Relaxed structures: Pm-3m YZn(110) on I4/mcm TiSb2(110)

6 cells of YZn(110) on 4 of TiSb2(110), with [1-10] along [1-13]; the film is strained by +4.9% and −2.8% in the plane and −1.1% along its normal. The learned potential PET-MAD placed the film on the substrate, for up to three pairs of terminations. DFT then relaxed up to 6 Å on each side of the interface, with the rest of the substrate held and the rest of the film rigid, and the same atoms of each slab alone.

The interface (48 Sb, 24 Ti, 30 Y and 30 Zn atoms), relaxed in r2SCAN+rVV10:
132
Lattice="0.5059 9.8653 0 -11.0742 0 0 0 0 38.4" pbc="T T F"
Sb -6.265 0.448 6.915
Sb -0.728 0.448 6.915
Sb -8.85 2.032 6.917
Sb -3.313 2.032 6.917
Sb -8.78 5.381 6.915
Sb -3.243 5.381 6.915
Sb -5.828 6.965 6.917
Sb -0.291 6.965 6.917
Sb -6.031 3.709 8.206
Sb -0.494 3.709 8.206
Sb -8.546 8.642 8.206
Sb -3.009 8.642 8.206
Ti -10.321 1.233 9.292
Ti -4.784 1.233 9.292
Ti -8.807 3.698 9.292
Ti -3.27 3.698 9.292
Ti -7.299 6.166 9.292
Ti -1.762 6.166 9.292
Ti -5.785 8.631 9.292
Ti -0.248 8.631 9.292
Sb -7.549 1.234 10.133
Sb -2.012 1.234 10.133
Sb -10.065 6.167 10.133
Sb -4.528 6.167 10.133
Sb -10.354 2.95 11.62
Sb -4.816 2.95 11.62
Sb -7.263 4.449 11.62
Sb -1.726 4.449 11.62
Sb -7.332 7.883 11.62
Sb -1.795 7.883 11.62
Sb -9.778 9.381 11.62
Sb -4.241 9.381 11.62
Sb -7.55 1.233 13.054
Sb -2.013 1.233 13.054
Sb -10.066 6.166 13.054
Sb -4.529 6.166 13.054
Ti -10.319 1.233 13.981
Ti -4.782 1.233 13.981
Ti -8.808 3.7 13.981
Ti -3.271 3.7 13.981
Ti -7.297 6.166 13.981
Ti -1.76 6.166 13.981
Ti -5.787 8.632 13.981
Ti -0.25 8.632 13.981
Sb -6.031 3.701 14.881
Sb -0.511 3.699 14.881
Sb -8.555 8.632 14.871
Sb -3.018 8.632 14.925
Sb -6.292 0.52 16.306
Sb -0.763 0.546 16.324
Sb -8.788 1.911 16.309
Sb -3.244 1.964 16.328
Sb -3.296 5.433 16.328
Sb -8.826 5.488 16.31
Sb -5.777 6.851 16.323
Sb -0.248 6.88 16.305
Sb -6.03 3.67 17.882
Sb -0.508 3.728 17.882
Sb -8.553 8.633 17.857
Sb -3.015 8.631 17.988
Ti -8.806 3.699 18.471
Ti -5.825 8.621 18.525
Ti -0.206 8.643 18.529
Ti -3.27 3.699 18.616
Ti -4.764 1.218 18.709
Ti -1.774 6.177 18.704
Ti -10.29 1.27 18.754
Ti -7.323 6.13 18.755
Sb -1.978 1.187 19.692
Sb -7.481 1.276 19.692
Sb -10.135 6.118 19.69
Sb -4.56 6.215 19.691
Y -8.562 8.632 21.113
Y -5.448 3.581 21.162
Y -1.105 3.821 21.165
Zn -10.787 1.129 21.529
Zn -6.849 6.261 21.528
Y -1.232 8.476 21.474
Y -4.841 8.785 21.483
Y -8.816 3.698 21.561
Zn -3.541 1.387 21.823
Zn -3.022 6.005 21.834
Zn -7.062 1.231 22.235
Zn -10.57 6.176 22.23
Zn -3.28 3.699 23.442
Zn -10.424 8.506 23.83
Zn -6.706 8.761 23.848
Zn -6.985 3.559 23.958
Zn -10.647 3.84 23.961
Zn -3.027 8.631 23.958
Y -9.129 1.18 24.148
Y -1.535 1.266 24.055
Y -5.026 6.131 24.059
Y -8.507 6.219 24.148
Y -5.119 1.271 24.242
Y -1.436 6.129 24.244
Zn -10.79 1.233 26.564
Zn -7.098 1.233 26.564
Zn -3.407 1.233 26.564
Y -8.818 3.699 26.564
Y -5.126 3.699 26.564
Y -1.435 3.699 26.564
Zn -10.537 6.166 26.564
Zn -6.845 6.166 26.564
Zn -3.154 6.166 26.564
Y -8.565 8.632 26.564
Y -4.873 8.632 26.564
Y -1.182 8.632 26.564
Y -8.945 1.227 29.014
Y -5.253 1.227 29.014
Y -1.562 1.227 29.014
Y -8.692 6.16 29.014
Y -5 6.16 29.014
Y -1.309 6.16 29.014
Zn -10.66 3.696 29.118
Zn -6.969 3.696 29.118
Zn -3.277 3.696 29.118
Zn -10.407 8.628 29.118
Zn -6.716 8.628 29.118
Zn -3.024 8.628 29.118
Zn -10.792 1.227 31.381
Zn -7.1 1.227 31.381
Zn -3.409 1.227 31.381
Zn -10.539 6.16 31.381
Zn -6.847 6.16 31.381
Zn -3.156 6.16 31.381
Y -8.822 3.693 31.528
Y -5.13 3.693 31.528
Y -1.439 3.693 31.528
Y -8.569 8.625 31.528
Y -4.877 8.625 31.528
Y -1.186 8.625 31.528

The strained slab of Pm-3m YZn(110) alone (30 Y and 30 Zn atoms), relaxed in r2SCAN+rVV10:
60
Lattice="0.5059 9.8653 0 -11.0742 0 0 0 0 23.04" pbc="T T F"
Y -8.826 3.702 6.558
Y -5.134 3.702 6.558
Y -1.443 3.702 6.558
Y -8.573 8.634 6.558
Y -4.881 8.634 6.558
Y -1.19 8.634 6.558
Zn -10.797 1.236 6.705
Zn -7.105 1.236 6.705
Zn -3.414 1.236 6.705
Zn -10.544 6.168 6.705
Zn -6.852 6.168 6.705
Zn -3.161 6.168 6.705
Zn -10.666 3.705 8.967
Zn -6.975 3.705 8.967
Zn -3.283 3.705 8.967
Zn -10.413 8.638 8.967
Zn -6.722 8.638 8.967
Zn -3.03 8.638 8.967
Y -8.951 1.237 9.071
Y -5.259 1.237 9.071
Y -1.568 1.237 9.071
Y -8.698 6.17 9.071
Y -5.006 6.17 9.071
Y -1.315 6.17 9.071
Zn -10.795 1.242 11.518
Zn -7.104 1.242 11.518
Zn -3.412 1.242 11.518
Y -8.823 3.708 11.518
Y -5.131 3.708 11.518
Y -1.44 3.708 11.518
Zn -10.542 6.175 11.518
Zn -6.851 6.175 11.518
Zn -3.159 6.175 11.518
Y -8.57 8.641 11.518
Y -4.878 8.641 11.518
Y -1.187 8.641 11.518
Y -8.95 1.236 13.969
Y -5.259 1.236 13.969
Y -1.567 1.236 13.969
Y -8.697 6.169 13.969
Y -5.006 6.169 13.969
Y -1.314 6.169 13.969
Zn -10.665 3.704 14.073
Zn -6.974 3.704 14.073
Zn -3.283 3.704 14.073
Zn -10.412 8.637 14.073
Zn -6.721 8.637 14.073
Zn -3.03 8.637 14.073
Zn -10.797 1.236 16.336
Zn -7.105 1.236 16.336
Zn -3.414 1.236 16.336
Zn -10.544 6.169 16.336
Zn -6.852 6.169 16.336
Zn -3.161 6.169 16.336
Y -8.827 3.701 16.482
Y -5.135 3.701 16.482
Y -1.444 3.701 16.482
Y -8.574 8.634 16.482
Y -4.883 8.634 16.482
Y -1.191 8.634 16.482

The interface (48 Sb, 24 Ti, 30 Y and 30 Zn atoms), relaxed in r2SCAN+rVV10:
132
Lattice="0.5059 9.8653 0 -11.0742 0 0 0 0 38.4" pbc="T T F"
Sb -7.556 1.229 6.796
Sb -2.019 1.229 6.796
Sb -10.072 6.162 6.796
Sb -4.534 6.162 6.796
Ti -10.322 1.236 7.826
Ti -4.785 1.236 7.826
Ti -8.807 3.7 7.824
Ti -3.271 3.7 7.824
Ti -7.301 6.169 7.826
Ti -1.763 6.169 7.826
Ti -5.786 8.633 7.824
Ti -0.249 8.633 7.824
Sb -6.038 3.705 8.326
Sb -0.501 3.705 8.326
Sb -8.554 8.638 8.326
Sb -3.017 8.638 8.326
Sb -6.336 0.496 10.095
Sb -0.799 0.496 10.095
Sb -8.762 1.982 10.094
Sb -3.225 1.982 10.094
Sb -8.852 5.428 10.095
Sb -3.315 5.428 10.095
Sb -5.741 6.915 10.094
Sb -0.204 6.915 10.094
Sb -6.039 3.702 11.473
Sb -0.501 3.702 11.473
Sb -8.554 8.635 11.473
Sb -3.017 8.635 11.473
Ti -10.319 1.233 12.416
Ti -4.782 1.233 12.416
Ti -8.808 3.7 12.416
Ti -3.271 3.7 12.416
Ti -7.297 6.166 12.416
Ti -1.76 6.166 12.416
Ti -5.787 8.632 12.416
Ti -0.25 8.632 12.416
Sb -7.55 1.233 13.343
Sb -2.013 1.233 13.343
Sb -10.066 6.166 13.343
Sb -4.529 6.166 13.343
Sb -10.354 2.971 14.758
Sb -4.811 2.954 14.796
Sb -7.261 4.408 14.776
Sb -1.742 4.435 14.769
Sb -7.317 7.894 14.768
Sb -1.798 7.917 14.779
Sb -9.78 9.358 14.756
Sb -4.247 9.37 14.796
Sb -7.547 1.204 16.23
Sb -2.018 1.256 16.233
Sb -10.067 6.162 16.195
Sb -4.53 6.161 16.249
Ti -10.32 1.231 17.033
Ti -4.783 1.227 17.143
Ti -8.807 3.665 17.106
Ti -7.316 6.141 17.061
Ti -1.745 6.182 17.067
Ti -0.253 8.662 17.108
Ti -3.274 3.724 17.161
Ti -5.787 8.595 17.16
Sb -0.461 3.739 18.117
Sb -8.597 8.591 18.103
Sb -6.096 3.665 18.364
Sb -2.967 8.655 18.393
Sb -6.353 0.509 19.403
Sb -0.633 0.654 19.427
Sb -8.932 1.81 19.43
Sb -3.23 1.938 19.407
Sb -8.866 5.41 19.382
Sb -3.118 5.621 19.427
Sb -5.951 6.693 19.427
Sb -0.184 6.921 19.377
Y -1.021 3.611 21.224
Y -8.104 8.698 21.216
Y -4.778 3.844 21.392
Y -4.353 8.481 21.418
Y -8.289 3.65 21.736
Y -0.855 8.677 21.711
Zn -10.35 1.221 21.898
Zn -10.109 6.166 21.922
Zn -6.36 1.161 22.023
Zn -3.273 1.307 22.028
Zn -2.699 6.028 22.067
Zn -6.431 6.285 22.062
Zn -2.857 3.708 23.769
Zn -6.281 8.602 23.782
Zn -10.25 3.642 24.049
Zn -9.955 8.672 24.011
Y -8.487 1.154 24.222
Y -1.147 1.293 24.222
Zn -6.492 3.722 24.176
Zn -2.634 8.593 24.178
Y -4.819 1.225 24.327
Y -0.837 6.093 24.251
Y -8.293 6.226 24.252
Y -4.566 6.155 24.289
Zn -10.356 1.226 26.656
Zn -6.665 1.226 26.656
Zn -2.974 1.226 26.656
Y -8.384 3.692 26.656
Y -4.693 3.692 26.656
Y -1.001 3.692 26.656
Zn -10.103 6.158 26.656
Zn -6.412 6.158 26.656
Zn -2.72 6.158 26.656
Y -8.131 8.624 26.656
Y -4.44 8.624 26.656
Y -0.748 8.624 26.656
Y -8.511 1.22 29.107
Y -4.82 1.22 29.107
Y -1.129 1.22 29.107
Y -8.258 6.152 29.107
Y -4.567 6.152 29.107
Y -0.876 6.152 29.107
Zn -10.227 3.688 29.211
Zn -6.535 3.688 29.211
Zn -2.844 3.688 29.211
Zn -9.974 8.621 29.211
Zn -6.282 8.621 29.211
Zn -2.591 8.621 29.211
Zn -10.358 1.22 31.474
Zn -6.667 1.22 31.474
Zn -2.975 1.22 31.474
Zn -10.105 6.152 31.474
Zn -6.414 6.152 31.474
Zn -2.722 6.152 31.474
Y -8.388 3.685 31.62
Y -4.697 3.685 31.62
Y -1.005 3.685 31.62
Y -8.135 8.618 31.62
Y -4.444 8.618 31.62
Y -0.752 8.618 31.62
